Relaxed structures from a DFT study of these cases:
- a layer of atomic O on the Si-terminated C54-TiSi2(111) surface; axes a < b < c, 4.4 O atoms/nm²
- subsurface interstitial O under the Si-terminated C54-TiSi2(111) surface; axes a < b < c
- inward diffusion of O at the Si-terminated C54-TiSi2(111) surface; axes a < b < c
- outward diffusion of O at the Si-terminated C54-TiSi2(111) surface; axes a < b < c
- the transition state for diffusion of O into the Si-terminated C54-TiSi2(111) surface; axes a < b < c

They can include metastable forms, forms that only their symmetry keeps from distorting, and reference structures, such as a clean host or a free molecule. Many lattices were held, and may come from another functional. Learned potentials proposed many of the starting structures, and made any amorphous part.

A slab (3 O, 36 Si and 18 Ti atoms), relaxed in rev-vdW-DF2 with the first 15 atoms held:
57
Lattice="7.6399 0 0 -3.5942 8.9087 0 0 0 24.4" pbc="T T F"
Si 1.923 2.756 5.5
Si -1.822 5.725 5.5
Si 2.073 8.695 5.5
Si 4.988 2.775 6.434
Si 1.243 5.744 6.434
Si -2.502 8.714 6.434
Ti 3.425 0.784 6.756
Ti -0.319 3.754 6.756
Ti 3.576 6.724 6.756
Ti 6.49 0.804 7.689
Ti 2.746 3.773 7.689
Ti -0.999 6.743 7.689
Si 1.183 1.783 8.011
Si 5.079 4.752 8.011
Si 1.334 7.722 8.011
Si 4.257 1.828 8.929
Si 0.512 4.797 8.929
Si 4.407 7.767 8.929
Si -1.106 2.867 9.207
Si 2.789 5.836 9.207
Si -0.955 8.806 9.206
Si 1.944 2.861 10.142
Si -1.801 5.831 10.142
Si 2.094 8.8 10.142
Ti 0.382 0.87 10.501
Ti 4.277 3.839 10.501
Ti 0.532 6.809 10.5
Ti 3.439 0.903 11.426
Ti -0.305 3.873 11.426
Ti 3.59 6.842 11.426
Si 5.775 1.852 11.717
Si 2.031 4.821 11.717
Si -1.714 7.791 11.716
Si 1.234 1.931 12.665
Si 5.128 4.899 12.666
Si 1.384 7.869 12.665
Si 3.521 2.959 12.961
Si -0.224 5.929 12.961
Si 3.671 8.898 12.961
Si -1.049 2.91 13.806
Si 2.846 5.881 13.805
Si -0.899 8.85 13.806
Ti 4.987 0.989 14.239
Ti 1.243 3.959 14.239
Ti -2.502 6.928 14.239
Ti 0.326 0.989 15.287
Si 2.695 1.922 15.307
Ti 4.222 3.958 15.287
Si -1.048 4.891 15.307
Ti 0.476 6.928 15.287
Si 2.846 7.862 15.308
Si 6.045 2.525 16.23
Si 2.302 5.496 16.228
Si -1.443 8.466 16.228
O -0.307 1.82 16.939
O 3.59 4.793 16.938
O -0.156 7.761 16.938

A slab (3 O, 36 Si and 18 Ti atoms), relaxed in rev-vdW-DF2 with the first 15 atoms held:
57
Lattice="7.6399 0 0 -3.5942 8.9087 0 0 0 24.4" pbc="T T F"
Si 1.923 2.756 5.5
Si -1.822 5.725 5.5
Si 2.073 8.695 5.5
Si 4.988 2.775 6.434
Si 1.243 5.744 6.434
Si -2.502 8.714 6.434
Ti 3.425 0.784 6.756
Ti -0.319 3.754 6.756
Ti 3.576 6.724 6.756
Ti 6.49 0.804 7.689
Ti 2.746 3.773 7.689
Ti -0.999 6.743 7.689
Si 1.183 1.783 8.011
Si 5.079 4.752 8.011
Si 1.334 7.722 8.011
Si 4.255 1.824 8.931
Si 0.51 4.793 8.931
Si 4.406 7.763 8.932
Si -1.111 2.858 9.213
Si 2.784 5.827 9.213
Si -0.96 8.796 9.213
Si 1.938 2.864 10.148
Si -1.807 5.834 10.148
Si 2.089 8.803 10.148
Ti 0.383 0.86 10.503
Ti 4.278 3.829 10.504
Ti 0.533 6.799 10.503
Ti 3.437 0.901 11.41
Ti -0.308 3.87 11.41
Ti 3.587 6.84 11.41
Si 5.786 1.856 11.759
Si 2.042 4.825 11.759
Si -1.703 7.795 11.759
Si 1.211 1.913 12.685
Si 5.106 4.883 12.685
Si 1.362 7.852 12.684
Si 3.517 2.939 12.945
Si -0.227 5.909 12.944
Si 3.668 8.878 12.945
Si -1.015 2.937 13.853
Si 2.88 5.908 13.854
Si -0.865 8.877 13.853
Ti 5.016 0.968 14.3
Ti 1.272 3.938 14.299
Ti -2.472 6.908 14.301
Ti 0.432 0.942 15.162
Ti 4.327 3.912 15.161
Ti 0.583 6.882 15.161
Si 2.764 1.955 15.409
Si -0.979 4.924 15.408
Si 2.916 7.894 15.41
Si 6.224 2.27 16.241
Si 2.48 5.24 16.241
Si -1.262 8.212 16.241
O 1.98 0.947 16.667
O 5.875 3.916 16.665
O 2.13 6.885 16.667

A slab (3 O, 36 Si and 18 Ti atoms), relaxed in rev-vdW-DF2 with the first 15 atoms held:
57
Lattice="7.6399 0 0 -3.5942 8.9087 0 0 0 24.4" pbc="T T F"
Si 1.923 2.756 5.5
Si -1.822 5.725 5.5
Si 2.073 8.695 5.5
Si 4.988 2.775 6.434
Si 1.243 5.744 6.434
Si -2.502 8.714 6.434
Ti 3.425 0.784 6.756
Ti -0.319 3.754 6.756
Ti 3.576 6.724 6.756
Ti 6.49 0.804 7.689
Ti 2.746 3.773 7.689
Ti -0.999 6.743 7.689
Si 1.183 1.783 8.011
Si 5.079 4.752 8.011
Si 1.334 7.722 8.011
Si 4.259 1.829 8.929
Si 0.519 4.795 8.927
Si 4.406 7.765 8.932
Si -1.103 2.865 9.204
Si 2.793 5.831 9.219
Si -0.956 8.805 9.204
Si 1.946 2.87 10.146
Si -1.802 5.822 10.14
Si 2.098 8.794 10.143
Ti 0.381 0.871 10.503
Ti 4.288 3.834 10.507
Ti 0.536 6.8 10.502
Ti 3.437 0.9 11.421
Ti -0.305 3.87 11.415
Ti 3.591 6.832 11.444
Si 5.784 1.847 11.723
Si 2.048 4.823 11.748
Si -1.716 7.789 11.681
Si 1.241 1.929 12.668
Si 5.112 4.895 12.685
Si 1.411 7.834 12.683
Si -0.233 5.923 12.936
Si 3.513 2.949 12.962
Si 3.681 8.903 12.978
Si -0.891 8.859 13.73
Si -1.023 2.903 13.817
Si 2.845 5.938 13.904
Ti 4.996 0.963 14.252
Ti 1.253 3.971 14.266
Ti -2.421 6.903 14.335
Ti 0.612 6.828 15.152
Ti 0.364 1.073 15.277
Si 2.735 1.954 15.327
Ti 4.221 3.985 15.307
Si -1.101 4.88 15.297
Si 2.836 7.964 15.426
O 0.447 5.03 15.975
Si -1.072 8.543 16.096
Si 5.919 2.358 16.243
Si 4.091 6.347 16.668
O -0.257 1.934 16.869
O 3.548 4.803 16.904

A slab (3 O, 36 Si and 18 Ti atoms), relaxed in rev-vdW-DF2 with the first 15 atoms held:
57
Lattice="7.6399 0 0 -3.5942 8.9087 0 0 0 24.4" pbc="T T F"
Si 1.923 2.756 5.5
Si -1.822 5.725 5.5
Si 2.073 8.695 5.5
Si 4.988 2.775 6.434
Si 1.243 5.744 6.434
Si -2.502 8.714 6.434
Ti 3.425 0.784 6.756
Ti -0.319 3.754 6.756
Ti 3.576 6.724 6.756
Ti 6.49 0.804 7.689
Ti 2.746 3.773 7.689
Ti -0.999 6.743 7.689
Si 1.183 1.783 8.011
Si 5.079 4.752 8.011
Si 1.334 7.722 8.011
Si 4.257 1.833 8.928
Si 0.516 4.79 8.927
Si 4.406 7.768 8.931
Si -1.101 2.86 9.216
Si 2.791 5.829 9.215
Si -0.958 8.806 9.2
Si 1.938 2.869 10.147
Si -1.791 5.812 10.137
Si 2.096 8.799 10.141
Ti 0.38 0.861 10.521
Ti 4.282 3.835 10.51
Ti 0.537 6.806 10.484
Ti 3.435 0.909 11.407
Ti -0.306 3.862 11.439
Ti 3.595 6.838 11.424
Si 5.775 1.836 11.741
Si -1.712 7.783 11.682
Si 2.044 4.83 11.751
Si 1.251 1.915 12.69
Si 5.124 4.918 12.672
Si 1.388 7.85 12.661
Si -0.226 5.91 12.933
Si 3.536 2.966 12.957
Si 3.679 8.886 12.991
Si -0.873 8.848 13.703
Si -1.044 2.905 13.827
Si 2.854 5.914 13.866
Ti 4.996 0.929 14.318
Ti 1.257 3.95 14.284
Ti -2.442 6.925 14.296
Ti 0.555 6.962 15.096
Ti 0.37 0.961 15.305
Si 2.724 1.983 15.274
Ti 4.295 3.977 15.283
Si -0.969 4.953 15.365
Si 2.924 7.771 15.468
Si -1.065 8.602 16.072
Si 6.195 2.651 16.242
Si 2.11 5.011 16.431
O 1.999 6.719 16.644
O -0.281 1.73 16.938
O 3.605 4.584 16.962

A slab (3 O, 36 Si and 18 Ti atoms), relaxed in rev-vdW-DF2 with the first 15 atoms held:
57
Lattice="7.6399 0 0 -3.5942 8.9087 0 0 0 24.4" pbc="T T F"
Si 1.923 2.756 5.5
Si -1.822 5.725 5.5
Si 2.073 8.695 5.5
Si 4.988 2.775 6.434
Si 1.243 5.744 6.434
Si -2.502 8.714 6.434
Ti 3.425 0.784 6.756
Ti -0.319 3.754 6.756
Ti 3.576 6.724 6.756
Ti 6.49 0.804 7.689
Ti 2.746 3.773 7.689
Ti -0.999 6.743 7.689
Si 1.183 1.783 8.011
Si 5.079 4.752 8.011
Si 1.334 7.722 8.011
Si 4.258 1.827 8.934
Si 0.515 4.794 8.928
Si 4.406 7.767 8.928
Si -1.105 2.86 9.218
Si 2.79 5.83 9.206
Si -0.955 8.805 9.205
Si 1.941 2.865 10.139
Si -1.791 5.814 10.14
Si 2.088 8.808 10.151
Ti 0.384 0.862 10.507
Ti 4.28 3.839 10.508
Ti 0.539 6.805 10.497
Ti 3.435 0.91 11.422
Ti -0.303 3.857 11.434
Ti 3.593 6.845 11.401
Si 2.043 4.831 11.728
Si -1.713 7.775 11.692
Si 5.781 1.853 11.772
Si 1.239 1.923 12.668
Si 5.137 4.903 12.675
Si 1.388 7.836 12.698
Si -0.221 5.908 12.929
Si 3.53 2.97 12.973
Si 3.665 8.893 12.963
Si -0.897 8.863 13.719
Si 2.875 5.897 13.823
Si -1.052 2.911 13.887
Ti 1.256 3.959 14.197
Ti -2.444 6.901 14.309
Ti 4.983 0.962 14.363
Ti 0.539 6.864 15.12
Ti 0.428 0.963 15.277
Si 2.721 2.026 15.291
Ti 4.217 4.078 15.288
Si 2.884 7.859 15.319
Si -0.958 4.834 15.443
Si -0.995 8.607 16.081
Si 2.181 5.502 16.265
Si 5.939 2.096 16.428
O 5.933 3.788 16.667
O -0.227 1.581 16.943
O 3.509 4.854 16.934

A slab (3 O, 36 Si and 18 Ti atoms), relaxed in rev-vdW-DF2 with the first 15 atoms held:
57
Lattice="7.6399 0 0 -3.5942 8.9087 0 0 0 24.4" pbc="T T F"
Si 1.923 2.756 5.5
Si -1.822 5.725 5.5
Si 2.073 8.695 5.5
Si 4.988 2.775 6.434
Si 1.243 5.744 6.434
Si -2.502 8.714 6.434
Ti 3.425 0.784 6.756
Ti -0.319 3.754 6.756
Ti 3.576 6.724 6.756
Ti 6.49 0.804 7.689
Ti 2.746 3.773 7.689
Ti -0.999 6.743 7.689
Si 1.183 1.783 8.011
Si 5.079 4.752 8.011
Si 1.334 7.722 8.011
Si 4.26 1.835 8.929
Si 0.518 4.795 8.927
Si 4.405 7.764 8.929
Si -1.098 2.868 9.209
Si 2.794 5.833 9.214
Si -0.956 8.809 9.197
Si 1.939 2.872 10.145
Si -1.789 5.812 10.134
Si 2.09 8.798 10.133
Ti 0.376 0.863 10.501
Ti 4.284 3.841 10.507
Ti 0.537 6.805 10.5
Ti 3.436 0.904 11.414
Ti -0.3 3.865 11.438
Ti 3.59 6.83 11.436
Si 5.774 1.844 11.724
Si 2.043 4.832 11.749
Si -1.718 7.773 11.669
Si 1.261 1.902 12.666
Si 5.141 4.927 12.666
Si 1.388 7.859 12.659
Si 3.548 2.979 12.947
Si -0.204 5.924 12.963
Si 3.677 8.901 12.957
Si -0.88 8.825 13.687
Si -1.049 2.879 13.829
Si 2.846 5.856 13.93
Ti 1.232 3.913 14.223
Ti 4.959 0.963 14.288
Ti -2.45 6.917 14.302
Si 2.709 1.996 15.217
Si 2.94 7.937 15.192
Ti 0.366 1.032 15.291
Ti 4.241 3.999 15.32
Si -1 4.876 15.301
Ti 0.588 6.915 15.265
Si -1.087 8.627 16.045
Si 6.044 2.523 16.264
Si 1.882 4.79 16.478
O -0.283 1.787 16.92
O 1.333 6.282 16.921
O 3.431 4.526 16.973

A slab (3 O, 36 Si and 18 Ti atoms), relaxed in rev-vdW-DF2 with the first 15 atoms held:
57
Lattice="7.6399 0 0 -3.5942 8.9087 0 0 0 24.4" pbc="T T F"
Si 1.923 2.756 5.5
Si -1.822 5.725 5.5
Si 2.073 8.695 5.5
Si 4.988 2.775 6.434
Si 1.243 5.744 6.434
Si -2.502 8.714 6.434
Ti 3.425 0.784 6.756
Ti -0.319 3.754 6.756
Ti 3.576 6.724 6.756
Ti 6.49 0.804 7.689
Ti 2.746 3.773 7.689
Ti -0.999 6.743 7.689
Si 1.183 1.783 8.011
Si 5.079 4.752 8.011
Si 1.334 7.722 8.011
Si 4.258 1.828 8.93
Si 0.512 4.789 8.935
Si 4.407 7.757 8.928
Si -1.105 2.861 9.218
Si 2.788 5.828 9.212
Si -0.956 8.805 9.196
Si 1.93 2.873 10.146
Si -1.792 5.816 10.151
Si 2.093 8.807 10.157
Ti 0.385 0.854 10.499
Ti 4.281 3.838 10.499
Ti 0.534 6.808 10.492
Ti 3.44 0.901 11.406
Ti -0.308 3.856 11.436
Ti 3.585 6.843 11.414
Si -1.723 7.79 11.688
Si 5.785 1.863 11.766
Si 2.052 4.823 11.75
Si 1.206 1.901 12.655
Si 5.115 4.909 12.667
Si 1.4 7.829 12.69
Si 3.523 2.968 12.936
Si -0.235 5.879 12.976
Si 3.648 8.876 12.999
Si -0.829 8.823 13.717
Si -1.056 2.944 13.924
Si 2.839 5.919 13.905
Ti 1.298 3.907 14.207
Ti -2.46 6.937 14.236
Ti 4.983 0.991 14.329
Ti 0.594 6.927 15.128
Si 2.684 1.927 15.234
Ti 4.256 4.029 15.348
Ti 0.336 1.071 15.394
Si 2.913 7.888 15.375
Si -0.998 4.977 15.47
O 4.217 2.135 15.957
Si -1.201 8.45 16.046
Si 1.937 5.22 16.536
Si 0.284 3.544 16.773
O 3.544 4.871 16.853
O -0.061 1.928 17.012

A slab (3 O, 36 Si and 18 Ti atoms), relaxed in rev-vdW-DF2 with the first 15 atoms held:
57
Lattice="7.6399 0 0 -3.5942 8.9087 0 0 0 24.4" pbc="T T F"
Si 1.923 2.756 5.5
Si -1.822 5.725 5.5
Si 2.073 8.695 5.5
Si 4.988 2.775 6.434
Si 1.243 5.744 6.434
Si -2.502 8.714 6.434
Ti 3.425 0.784 6.756
Ti -0.319 3.754 6.756
Ti 3.576 6.724 6.756
Ti 6.49 0.804 7.689
Ti 2.746 3.773 7.689
Ti -0.999 6.743 7.689
Si 1.183 1.783 8.011
Si 5.079 4.752 8.011
Si 1.334 7.722 8.011
Si 4.256 1.834 8.928
Si 0.514 4.795 8.928
Si 4.408 7.765 8.927
Si -1.101 2.863 9.216
Si 2.79 5.828 9.21
Si -0.955 8.804 9.202
Si 1.935 2.866 10.144
Si -1.789 5.818 10.143
Si 2.097 8.792 10.142
Ti 0.376 0.858 10.507
Ti 4.28 3.838 10.513
Ti 0.542 6.805 10.501
Ti 3.437 0.91 11.412
Ti -0.307 3.863 11.444
Ti 3.598 6.835 11.41
Si 5.771 1.839 11.717
Si 2.04 4.826 11.745
Si -1.713 7.787 11.696
Si 1.223 1.901 12.675
Si 5.13 4.919 12.676
Si 1.404 7.85 12.669
Si 3.498 2.976 12.963
Si -0.212 5.923 12.967
Si 3.688 8.846 13.005
Si -0.883 8.884 13.728
Si -1.078 2.906 13.796
Si 2.84 5.931 13.844
Ti 4.983 0.948 14.327
Ti 1.235 3.925 14.263
Ti -2.438 6.933 14.268
Ti 0.683 7.056 15.123
Ti 0.395 0.97 15.24
Si 2.714 1.996 15.337
Ti 4.303 3.974 15.282
Si -0.934 5.051 15.376
Si 3.215 7.418 15.796
O 1.978 8.586 15.756
Si -1.116 8.588 16.104
Si 6.332 2.828 16.233
Si 2.174 5.211 16.304
O -0.331 1.684 16.871
O 3.587 4.614 16.935

A slab (3 O, 36 Si and 18 Ti atoms), relaxed in rev-vdW-DF2 with the first 15 atoms held:
57
Lattice="7.6399 0 0 -3.5942 8.9087 0 0 0 24.4" pbc="T T F"
Si 1.923 2.756 5.5
Si -1.822 5.725 5.5
Si 2.073 8.695 5.5
Si 4.988 2.775 6.434
Si 1.243 5.744 6.434
Si -2.502 8.714 6.434
Ti 3.425 0.784 6.756
Ti -0.319 3.754 6.756
Ti 3.576 6.724 6.756
Ti 6.49 0.804 7.689
Ti 2.746 3.773 7.689
Ti -0.999 6.743 7.689
Si 1.183 1.783 8.011
Si 5.079 4.752 8.011
Si 1.334 7.722 8.011
Si 4.258 1.829 8.931
Si 0.518 4.792 8.928
Si 4.407 7.774 8.928
Si -1.104 2.858 9.212
Si 2.793 5.833 9.209
Si -0.949 8.805 9.21
Si 1.951 2.854 10.141
Si -1.788 5.813 10.131
Si 2.085 8.806 10.149
Ti 0.382 0.867 10.516
Ti 4.288 3.838 10.508
Ti 0.535 6.801 10.505
Ti 3.43 0.91 11.44
Ti -0.302 3.85 11.415
Ti 3.592 6.848 11.416
Si 2.04 4.81 11.712
Si -1.715 7.777 11.672
Si 5.777 1.86 11.76
Si 1.254 1.94 12.678
Si 5.148 4.896 12.68
Si 1.372 7.844 12.697
Si -0.197 5.87 12.938
Si 7.25 0.023 12.966
Si 3.544 2.957 13.015
Si -0.924 8.837 13.723
Si 2.851 5.926 13.765
Si -1.084 2.944 13.868
Ti 4.97 0.941 14.341
Ti 1.292 3.951 14.257
Ti -2.476 6.908 14.32
Ti 0.491 6.845 15.13
Ti 4.463 4.154 15.17
Ti 0.476 1.026 15.28
Si 2.865 7.929 15.315
Si 2.814 2.236 15.448
O -1.578 5.815 15.72
Si -0.613 4.424 15.807
Si -0.807 8.863 16.095
Si 2.601 5.629 16.153
Si 5.876 1.855 16.505
O 5.853 3.561 16.778
O -0.232 1.463 16.981

A slab (3 O, 36 Si and 18 Ti atoms), relaxed in rev-vdW-DF2 with the first 15 atoms held:
57
Lattice="7.6399 0 0 -3.5942 8.9087 0 0 0 24.4" pbc="T T F"
Si 1.923 2.756 5.5
Si -1.822 5.725 5.5
Si 2.073 8.695 5.5
Si 4.988 2.775 6.434
Si 1.243 5.744 6.434
Si -2.502 8.714 6.434
Ti 3.425 0.784 6.756
Ti -0.319 3.754 6.756
Ti 3.576 6.724 6.756
Ti 6.49 0.804 7.689
Ti 2.746 3.773 7.689
Ti -0.999 6.743 7.689
Si 1.183 1.783 8.011
Si 5.079 4.752 8.011
Si 1.334 7.722 8.011
Si 4.262 1.823 8.93
Si 0.517 4.791 8.926
Si 4.406 7.773 8.932
Si -1.104 2.861 9.214
Si 2.788 5.832 9.203
Si -0.955 8.804 9.208
Si 1.947 2.852 10.145
Si -1.801 5.822 10.139
Si 2.086 8.811 10.141
Ti 0.383 0.869 10.527
Ti 4.281 3.834 10.494
Ti 0.53 6.8 10.495
Ti 3.439 0.902 11.425
Ti -0.298 3.863 11.428
Ti 3.587 6.846 11.402
Si 2.037 4.819 11.703
Si -1.718 7.788 11.709
Si 5.784 1.855 11.77
Si 1.233 1.92 12.71
Si 5.118 4.874 12.673
Si 1.378 7.834 12.68
Si -0.247 5.914 12.932
Si 3.516 2.937 12.965
Si 3.663 8.898 12.981
Si 2.843 5.92 13.749
Si -0.89 8.839 13.787
Si -1.03 2.959 13.904
Ti 4.986 0.977 14.24
Ti 1.284 3.972 14.284
Ti -2.495 6.889 14.309
Ti 4.285 4.025 15.14
Ti 0.559 6.9 15.106
Si 2.844 7.919 15.332
Ti 0.393 0.951 15.354
Si 2.731 1.957 15.372
Si -0.941 4.948 15.411
Si 2.601 5.597 16.124
Si -1.195 8.399 16.127
O 4.335 1.974 16.277
Si 6.001 2.308 16.301
O 5.866 3.953 16.644
O -0.425 1.574 17.054

A slab (3 O, 36 Si and 18 Ti atoms), relaxed in rev-vdW-DF2 with the first 15 atoms held:
57
Lattice="7.6399 0 0 -3.5942 8.9087 0 0 0 24.4" pbc="T T F"
Si 1.923 2.756 5.5
Si -1.822 5.725 5.5
Si 2.073 8.695 5.5
Si 4.988 2.775 6.434
Si 1.243 5.744 6.434
Si -2.502 8.714 6.434
Ti 3.425 0.784 6.756
Ti -0.319 3.754 6.756
Ti 3.576 6.724 6.756
Ti 6.49 0.804 7.689
Ti 2.746 3.773 7.689
Ti -0.999 6.743 7.689
Si 1.183 1.783 8.011
Si 5.079 4.752 8.011
Si 1.334 7.722 8.011
Si 4.259 1.816 8.928
Si 0.508 4.795 8.931
Si 4.408 7.769 8.929
Si -1.107 2.861 9.212
Si 2.784 5.841 9.195
Si -0.95 8.795 9.224
Si 1.954 2.841 10.14
Si 2.085 8.804 10.147
Si -1.807 5.848 10.157
Ti 0.388 0.866 10.501
Ti 4.276 3.832 10.48
Ti 0.532 6.797 10.519
Ti 3.434 0.881 11.444
Ti -0.302 3.876 11.421
Ti 3.59 6.841 11.404
Si 5.789 1.861 11.738
Si 2.021 4.818 11.67
Si -1.704 7.786 11.799
Si 5.138 4.86 12.645
Si 1.229 1.951 12.664
Si 1.372 7.862 12.675
Si 7.259 0.009 12.92
Si 3.512 2.923 12.948
Si -0.214 5.918 13.024
Si 2.893 5.847 13.68
Si -1.031 2.977 13.868
Si -0.955 8.846 14.025
Ti 5.038 0.972 14.214
Ti 1.293 3.962 14.285
Ti -2.49 6.807 14.293
Ti 4.339 3.967 15.126
Ti 0.372 1.054 15.231
Si 2.96 7.909 15.232
Si 2.745 1.987 15.398
Ti 0.51 7.065 15.437
Si -0.95 4.85 15.509
Si 2.668 5.635 16.034
Si 5.884 1.991 16.502
O 5.708 3.69 16.665
Si 3.94 0.718 16.941
O -0.21 1.606 16.93
O 0.205 7.967 17.055

A slab (3 O, 36 Si and 18 Ti atoms), relaxed in rev-vdW-DF2 with the first 15 atoms held:
57
Lattice="7.6399 0 0 -3.5942 8.9087 0 0 0 24.4" pbc="T T F"
Si 1.923 2.756 5.5
Si -1.822 5.725 5.5
Si 2.073 8.695 5.5
Si 4.988 2.775 6.434
Si 1.243 5.744 6.434
Si -2.502 8.714 6.434
Ti 3.425 0.784 6.756
Ti -0.319 3.754 6.756
Ti 3.576 6.724 6.756
Ti 6.49 0.804 7.689
Ti 2.746 3.773 7.689
Ti -0.999 6.743 7.689
Si 1.183 1.783 8.011
Si 5.079 4.752 8.011
Si 1.334 7.722 8.011
Si 4.261 1.83 8.93
Si 0.519 4.801 8.926
Si 4.408 7.767 8.924
Si -1.097 2.864 9.218
Si 2.796 5.827 9.212
Si -0.951 8.798 9.21
Si 1.95 2.858 10.144
Si 2.094 8.785 10.126
Si -1.789 5.824 10.15
Ti 0.385 0.856 10.504
Ti 4.294 3.839 10.512
Ti 0.537 6.801 10.514
Ti 3.431 0.899 11.418
Ti 3.583 6.864 11.408
Ti -0.296 3.87 11.456
Si 5.79 1.803 11.694
Si 2.05 4.833 11.715
Si -1.721 7.787 11.717
Si 1.232 1.908 12.662
Si 5.119 4.937 12.712
Si 1.387 7.848 12.697
Si 7.253 0.017 13.005
Si 3.51 2.936 12.952
Si -0.245 5.9 13.041
Si 6.4 3.037 13.708
Si 2.848 5.964 13.774
Si -0.858 8.84 13.766
Ti 4.988 0.969 14.322
Ti 1.345 3.931 14.282
Ti -2.496 6.948 14.323
Ti 4.309 4.036 15.142
O -0.174 3.046 15.191
Ti 0.61 6.937 15.168
Ti 0.489 0.982 15.332
Si 2.845 2.015 15.385
Si 2.918 7.943 15.415
Si -1.153 5.403 15.964
Si 2.63 5.613 16.147
Si -1.015 8.602 16.152
Si 6.161 2.413 16.283
O 5.779 4.013 16.79
O -0.407 1.477 17.067

A slab (3 O, 36 Si and 18 Ti atoms), relaxed in rev-vdW-DF2 with the first 15 atoms held:
57
Lattice="7.6399 0 0 -3.5942 8.9087 0 0 0 24.4" pbc="T T F"
Si 1.923 2.756 5.5
Si -1.822 5.725 5.5
Si 2.073 8.695 5.5
Si 4.988 2.775 6.434
Si 1.243 5.744 6.434
Si -2.502 8.714 6.434
Ti 3.425 0.784 6.756
Ti -0.319 3.754 6.756
Ti 3.576 6.724 6.756
Ti 6.49 0.804 7.689
Ti 2.746 3.773 7.689
Ti -0.999 6.743 7.689
Si 1.183 1.783 8.011
Si 5.079 4.752 8.011
Si 1.334 7.722 8.011
Si 4.259 1.847 8.938
Si 0.529 4.789 8.925
Si 4.416 7.762 8.917
Si -1.092 2.859 9.222
Si 2.799 5.828 9.204
Si -0.953 8.812 9.182
Si -1.78 5.804 10.092
Si 2.094 8.804 10.14
Si 1.973 2.849 10.177
Ti 0.381 0.848 10.51
Ti 0.537 6.804 10.508
Ti 4.308 3.819 10.6
Ti 3.437 0.856 11.412
Ti -0.3 3.879 11.425
Ti 3.572 6.889 11.394
Si 2.011 4.858 11.689
Si -1.719 7.804 11.667
Si 5.806 1.825 11.778
Si 5.297 5.304 12.535
Si 1.113 1.938 12.648
Si 1.407 7.857 12.697
O 4.359 3.909 12.903
Si -0.09 5.894 13.003
Si 3.685 8.877 13.039
Si 3.337 2.547 13.182
Si 2.855 6.019 13.749
Si -0.866 8.813 13.715
Si -0.978 2.883 13.929
Ti 1.308 3.955 14.281
Ti 5.014 0.914 14.423
Ti -2.418 6.951 14.478
Ti 4.347 4.053 15.013
Ti 0.638 6.894 15.152
Ti 0.488 1.073 15.339
Si -0.93 4.889 15.449
Si 2.942 7.972 15.436
Si 2.813 2.181 15.6
Si 2.73 5.634 16.094
Si -0.882 8.72 16.064
Si 5.923 2.13 16.436
O 5.763 3.827 16.611
O -0.214 1.718 16.978

A slab (3 O, 36 Si and 18 Ti atoms), relaxed in rev-vdW-DF2 with the first 15 atoms held:
57
Lattice="7.6399 0 0 -3.5942 8.9087 0 0 0 24.4" pbc="T T F"
Si 1.923 2.756 5.5
Si -1.822 5.725 5.5
Si 2.073 8.695 5.5
Si 4.988 2.775 6.434
Si 1.243 5.744 6.434
Si -2.502 8.714 6.434
Ti 3.425 0.784 6.756
Ti -0.319 3.754 6.756
Ti 3.576 6.724 6.756
Ti 6.49 0.804 7.689
Ti 2.746 3.773 7.689
Ti -0.999 6.743 7.689
Si 1.183 1.783 8.011
Si 5.079 4.752 8.011
Si 1.334 7.722 8.011
Si 4.257 1.828 8.926
Si 0.519 4.798 8.929
Si 4.406 7.774 8.927
Si -1.098 2.864 9.22
Si 2.796 5.83 9.203
Si -0.952 8.797 9.211
Si 1.951 2.856 10.142
Si -1.794 5.82 10.15
Si 2.093 8.797 10.14
Ti 0.387 0.862 10.522
Ti 4.297 3.831 10.508
Ti 0.539 6.801 10.516
Ti 3.418 0.895 11.424
Ti 3.592 6.863 11.397
Ti -0.301 3.869 11.452
Si 5.773 1.822 11.692
Si 2.062 4.831 11.694
Si -1.712 7.765 11.721
Si 1.204 1.921 12.705
Si 5.166 4.845 12.738
Si 1.396 7.862 12.695
Si 3.51 2.943 12.939
Si -0.211 5.944 13
Si 3.675 8.888 12.999
Si -1.103 2.898 13.809
Si 2.892 5.98 13.754
Si -0.894 8.859 13.752
Ti 1.387 3.998 14.197
Ti 4.99 0.954 14.377
Ti -2.441 6.869 14.376
Ti 4.239 4.069 15.139
O -0.28 3.726 15.174
Ti 0.573 6.976 15.184
Ti 0.398 1.045 15.336
Si 2.775 2.056 15.358
Si 2.923 7.928 15.396
Si -1.076 5.068 15.966
Si 2.531 5.619 16.13
Si -1.044 8.675 16.122
Si 5.792 2.099 16.539
O 5.532 3.806 16.789
O -0.321 1.693 16.988

A slab (3 O, 36 Si and 18 Ti atoms), relaxed in rev-vdW-DF2 with the first 15 atoms held:
57
Lattice="7.6399 0 0 -3.5942 8.9087 0 0 0 24.4" pbc="T T F"
Si 1.923 2.756 5.5
Si -1.822 5.725 5.5
Si 2.073 8.695 5.5
Si 4.988 2.775 6.434
Si 1.243 5.744 6.434
Si -2.502 8.714 6.434
Ti 3.425 0.784 6.756
Ti -0.319 3.754 6.756
Ti 3.576 6.724 6.756
Ti 6.49 0.804 7.689
Ti 2.746 3.773 7.689
Ti -0.999 6.743 7.689
Si 1.183 1.783 8.011
Si 5.079 4.752 8.011
Si 1.334 7.722 8.011
Si 4.263 1.822 8.927
Si 0.514 4.797 8.928
Si 4.406 7.773 8.931
Si -1.1 2.859 9.218
Si 2.79 5.835 9.208
Si -0.951 8.797 9.21
Si 1.952 2.849 10.133
Si -1.794 5.822 10.136
Si 2.089 8.813 10.147
Ti 0.388 0.866 10.523
Ti 4.288 3.834 10.491
Ti 0.54 6.792 10.518
Ti 3.433 0.904 11.42
Ti -0.301 3.871 11.433
Ti 3.587 6.852 11.414
Si 2.048 4.817 11.693
Si -1.705 7.767 11.713
Si 5.791 1.86 11.776
Si 1.246 1.949 12.694
Si 5.119 4.89 12.662
Si 1.406 7.849 12.697
Si 3.522 2.929 12.93
Si 7.286 0 12.98
Si -0.236 5.914 12.98
Si -0.892 8.869 13.733
Si 2.844 5.939 13.754
Si -1.036 2.956 13.898
Ti 5.003 0.953 14.358
Ti 1.332 3.989 14.387
Ti -2.435 6.875 14.369
Ti 4.272 3.972 15.056
Ti 0.651 6.83 15.165
Ti 0.465 1.044 15.278
Si 2.921 8.004 15.33
Si 2.794 2.017 15.409
Si -1.139 4.855 15.583
O 0.461 4.983 16.028
Si -0.968 8.591 16.076
Si 3.108 5.855 16.154
Si 5.903 2.059 16.473
O 5.729 3.749 16.723
O -0.205 1.67 16.938
